Relaxed structures from a DFT study of S substituting for Al at the Σ3 (112)[1-10] symmetric tilt grain boundary in CsCl-type IrAl

They can include metastable forms and reference structures, such as a clean host or a free molecule. Learned potentials proposed many of the starting structures, and made any amorphous part.

A slab (Al79Ir80S), relaxed in r2SCAN with the first 24 atoms held:
160
Lattice="8.4672 5.1851 0 -8.4672 5.1851 0 0 0 36.31" pbc="T T F"
Al -0.002 0.932 17.431
Ir -4.236 3.514 17.407
Ir -0.002 3.514 17.407
Ir 4.231 3.514 17.407
Al -4.236 6.117 17.431
Al -0.002 6.117 17.431
Al 4.231 6.117 17.431
Ir -0.002 8.699 17.407
Ir -2.119 1.817 18.763
Ir 2.114 1.817 18.763
Al -6.353 4.407 18.77
Al -2.119 4.407 18.77
Al 2.114 4.407 18.77
Al 6.348 4.407 18.77
Ir -2.119 7.002 18.763
Ir 2.114 7.002 18.763
Al -0.002 0.924 20.101
Ir -4.236 3.503 20.126
Ir -0.002 3.503 20.126
Ir 4.231 3.503 20.126
Al -4.236 6.109 20.101
Al -0.002 6.109 20.101
Al 4.231 6.109 20.101
Ir -0.002 8.688 20.126
Al -6.35 5.965 6.5
Al -2.117 5.965 6.5
Al 2.117 5.965 6.5
Al 6.351 5.965 6.5
Ir -2.118 3.369 6.652
Ir 2.115 3.369 6.652
Ir -2.118 8.554 6.652
Ir 2.115 8.554 6.652
Al -4.236 4.299 7.505
Al -0.003 4.298 7.505
Al 4.231 4.299 7.505
Al -0.003 9.484 7.505
Ir 0 1.657 7.675
Ir -4.234 6.842 7.675
Ir 0 6.842 7.675
Ir 4.233 6.842 7.675
Al -2.12 2.575 8.923
Al 2.114 2.575 8.923
Al -2.12 7.76 8.923
Al 2.114 7.76 8.923
Ir -6.354 5.171 8.963
Ir -2.121 5.171 8.963
Ir 2.113 5.171 8.963
Ir 6.346 5.171 8.963
Al -0.004 0.876 10.07
Al -4.237 6.061 10.071
Al -0.004 6.061 10.071
Al 4.23 6.061 10.071
Ir -4.238 3.474 10.155
Ir -0.004 3.474 10.155
Ir 4.229 3.474 10.155
Ir -0.004 8.659 10.155
Al -6.354 4.332 11.349
Al -2.12 4.332 11.349
Al 2.113 4.332 11.349
Al 6.347 4.332 11.349
Ir -2.121 1.737 11.372
Ir 2.112 1.737 11.372
Ir -2.121 6.922 11.372
Ir 2.112 6.922 11.372
Ir -0.004 0.03 12.587
Al -4.237 2.619 12.553
Al -0.004 2.619 12.553
Al 4.23 2.619 12.553
Ir -4.238 5.215 12.586
Ir -0.004 5.215 12.587
Ir 4.229 5.215 12.587
Al -0.004 7.804 12.553
Ir -2.121 3.487 13.798
Ir 2.113 3.487 13.797
Al -6.354 6.077 13.802
Al -2.12 6.077 13.802
Al 2.113 6.077 13.802
Al 6.347 6.077 13.802
Ir -2.121 8.672 13.798
Ir 2.113 8.672 13.797
Ir -0.003 1.77 14.999
Al -4.237 4.363 15.017
Al -0.003 4.363 15.018
Al 4.23 4.362 15.017
Ir -4.237 6.955 14.999
Ir -0.003 6.956 14.999
Ir 4.23 6.955 14.999
Al -0.004 9.548 15.017
Ir -6.353 5.23 16.247
Ir -2.12 5.231 16.248
Ir 2.114 5.231 16.248
Ir 6.347 5.231 16.248
Al -2.119 2.633 16.271
Al 2.114 2.633 16.272
Al -2.12 7.818 16.272
Al 2.114 7.818 16.271
Al -2.118 2.625 21.269
Al 2.116 2.624 21.27
Ir -6.353 5.224 21.283
Ir -2.12 5.225 21.279
Ir 2.114 5.226 21.277
Ir 6.347 5.227 21.276
Al -2.121 7.81 21.269
Al 2.114 7.81 21.269
Ir -0.002 1.752 22.532
Al -0.002 4.347 22.514
Al 4.229 4.349 22.512
Al -4.238 4.352 22.514
Ir -4.237 6.942 22.537
Ir -0.005 6.938 22.531
Ir 4.23 6.941 22.529
Al -0.006 9.533 22.514
Ir -2.121 3.485 23.723
Ir 2.115 3.482 23.726
Al -6.352 6.067 23.75
Al -2.122 6.07 23.748
Al 2.112 6.064 23.74
Al 6.349 6.068 23.746
Ir -2.126 8.671 23.721
Ir 2.112 8.663 23.729
Ir -4.238 5.191 24.943
Ir -0.002 5.185 24.939
Ir 4.225 5.196 24.933
Ir 8.462 5.184 24.942
Al -4.241 2.604 24.968
Al -0.002 2.598 24.967
Al 4.228 2.61 25.006
Al -0.008 7.782 24.963
Ir -2.121 1.747 26.144
Ir 2.103 1.731 26.162
Al -6.348 4.318 26.233
Al -2.117 4.327 26.232
Al 2.123 4.313 26.242
Al 6.337 4.323 26.219
Ir -2.113 6.921 26.155
Ir 2.102 6.902 26.159
Ir 0.006 3.446 27.346
Ir -0.016 8.621 27.339
Al -0.014 0.838 27.394
Ir -4.22 3.417 27.352
Ir 4.229 3.445 27.382
Al -4.234 6.022 27.391
Al -0.003 6.022 27.404
Al 4.23 6.007 27.383
Ir -6.356 5.091 28.618
Ir -2.108 5.103 28.619
Ir 6.376 5.139 28.565
Ir 2.107 5.113 28.667
Al 2.081 7.761 28.721
Al -2.116 2.561 28.848
Al 2.188 2.564 28.774
Al -2.216 7.774 28.781
Ir 0.058 1.68 29.652
Ir -4.246 6.616 29.699
Ir 4.173 6.795 29.671
Ir -0.074 6.892 29.655
Al -4.227 4.159 29.833
Al -0.039 4.251 29.796
Al -0.005 9.457 29.796
S 3.415 5.032 30.726

A slab (Al79Ir80S), relaxed in r2SCAN with the first 24 atoms held:
160
Lattice="8.4672 5.1851 0 -8.4672 5.1851 0 0 0 36.31" pbc="T T F"
Al -0.002 0.932 17.431
Ir -4.236 3.514 17.407
Ir -0.002 3.514 17.407
Ir 4.231 3.514 17.407
Al -4.236 6.117 17.431
Al -0.002 6.117 17.431
Al 4.231 6.117 17.431
Ir -0.002 8.699 17.407
Ir -2.119 1.817 18.763
Ir 2.114 1.817 18.763
Al -6.353 4.407 18.77
Al -2.119 4.407 18.77
Al 2.114 4.407 18.77
Al 6.348 4.407 18.77
Ir -2.119 7.002 18.763
Ir 2.114 7.002 18.763
Al -0.002 0.924 20.101
Ir -4.236 3.503 20.126
Ir -0.002 3.503 20.126
Ir 4.231 3.503 20.126
Al -4.236 6.109 20.101
Al -0.002 6.109 20.101
Al 4.231 6.109 20.101
Ir -0.002 8.688 20.126
S 4.229 2.977 5.472
Al -6.45 5.911 6.498
Al -2.024 5.91 6.496
Al 2.112 5.973 6.5
Al 6.346 5.973 6.499
Ir 2.197 3.349 6.598
Ir -2.109 3.375 6.646
Ir -2.208 8.533 6.597
Ir 2.102 8.562 6.645
Al -4.237 4.262 7.481
Al 0.023 4.307 7.452
Al -0.033 9.492 7.45
Al 4.229 4.346 7.644
Ir -4.235 6.766 7.583
Ir 0.014 1.694 7.693
Ir 4.229 6.83 7.683
Ir -0.022 6.88 7.694
Al -2.126 2.579 8.922
Al 2.128 2.571 8.907
Al -2.136 7.757 8.908
Al 2.116 7.764 8.922
Ir -6.342 5.175 8.96
Ir -2.135 5.175 8.961
Ir 2.088 5.17 8.962
Ir 6.37 5.169 8.962
Al 0.007 0.883 10.077
Ir 4.228 3.475 10.148
Al -4.238 6.063 10.073
Al -0.016 6.069 10.077
Al 4.23 6.07 10.081
Ir -4.238 3.478 10.151
Ir -0.012 3.483 10.155
Ir 0.003 8.667 10.156
Ir -2.119 1.741 11.373
Ir 2.116 1.745 11.366
Al -6.353 4.335 11.351
Al -2.122 4.336 11.351
Al 2.109 4.336 11.35
Al 6.351 4.336 11.35
Ir -2.126 6.93 11.366
Ir 2.111 6.925 11.373
Ir -0.002 0.035 12.585
Al -4.237 2.624 12.553
Al -0.004 2.625 12.552
Al 4.23 2.623 12.559
Ir -4.238 5.219 12.586
Ir -0.007 5.22 12.585
Ir 4.23 5.219 12.587
Al -0.004 7.81 12.551
Ir -2.121 3.491 13.8
Ir 2.112 3.49 13.795
Al -6.354 6.079 13.802
Al -2.121 6.08 13.802
Al 2.113 6.08 13.803
Al 6.347 6.081 13.803
Ir -2.12 8.675 13.796
Ir 2.113 8.675 13.798
Ir -0.003 1.772 14.997
Al -4.237 4.365 15.018
Al -0.005 4.365 15.018
Al 4.23 4.366 15.019
Ir -4.237 6.958 14.999
Ir -0.004 6.957 14.997
Ir 4.23 6.958 15
Al -0.002 9.55 15.018
Ir -6.353 5.232 16.248
Ir -2.12 5.234 16.249
Ir 2.114 5.232 16.247
Ir 6.348 5.232 16.247
Al -2.119 2.634 16.272
Al 2.114 2.634 16.272
Al -2.119 7.819 16.272
Al 2.114 7.819 16.271
Al -2.119 2.627 21.266
Al 2.116 2.626 21.27
Ir -6.353 5.227 21.279
Ir -2.12 5.227 21.279
Ir 2.114 5.227 21.276
Ir 6.347 5.227 21.276
Al -2.121 7.811 21.27
Al 2.113 7.811 21.267
Ir -0.003 1.756 22.53
Al 4.23 4.349 22.512
Al -4.237 4.354 22.512
Al -0.001 4.351 22.513
Ir -4.237 6.943 22.543
Ir -0.005 6.94 22.531
Ir 4.23 6.942 22.526
Al -0.006 9.536 22.513
Ir -2.122 3.489 23.718
Ir 2.116 3.486 23.725
Al 2.112 6.069 23.74
Al 6.348 6.069 23.74
Ir -2.125 8.671 23.725
Ir 2.112 8.674 23.718
Al -6.353 6.073 23.751
Al -2.121 6.072 23.751
Ir -0.007 0.004 24.94
Ir -4.238 5.193 24.945
Ir -0.002 5.189 24.941
Ir 4.23 5.196 24.931
Al -4.238 2.604 24.957
Al -0.003 2.6 24.962
Al 4.23 2.615 25.017
Al -0.005 7.785 24.962
Ir -2.126 1.746 26.137
Ir 2.118 6.931 26.136
Ir 2.103 1.739 26.162
Al -6.357 4.326 26.228
Al -2.119 4.327 26.229
Al 2.121 4.327 26.233
Al 6.338 4.327 26.234
Ir -2.112 6.924 26.163
Ir -4.238 3.43 27.33
Ir 0 3.438 27.337
Ir -0.009 8.623 27.337
Al -0.021 0.837 27.395
Ir 4.228 3.46 27.404
Al -4.237 6.028 27.389
Al 0.013 6.023 27.395
Al 4.23 5.999 27.384
Ir -6.362 5.106 28.613
Ir -2.111 5.105 28.614
Ir 2.099 5.166 28.587
Ir 6.362 5.164 28.588
Al -2.083 2.582 28.784
Al 2.187 2.609 28.781
Al -2.196 7.793 28.781
Al 2.075 7.769 28.788
Ir 4.23 6.866 29.616
Ir 0.056 1.685 29.654
Ir -4.239 6.644 29.685
Ir -0.063 6.868 29.654
Al -4.236 4.19 29.807
Al 0.014 4.272 29.795
Al -0.02 9.455 29.794
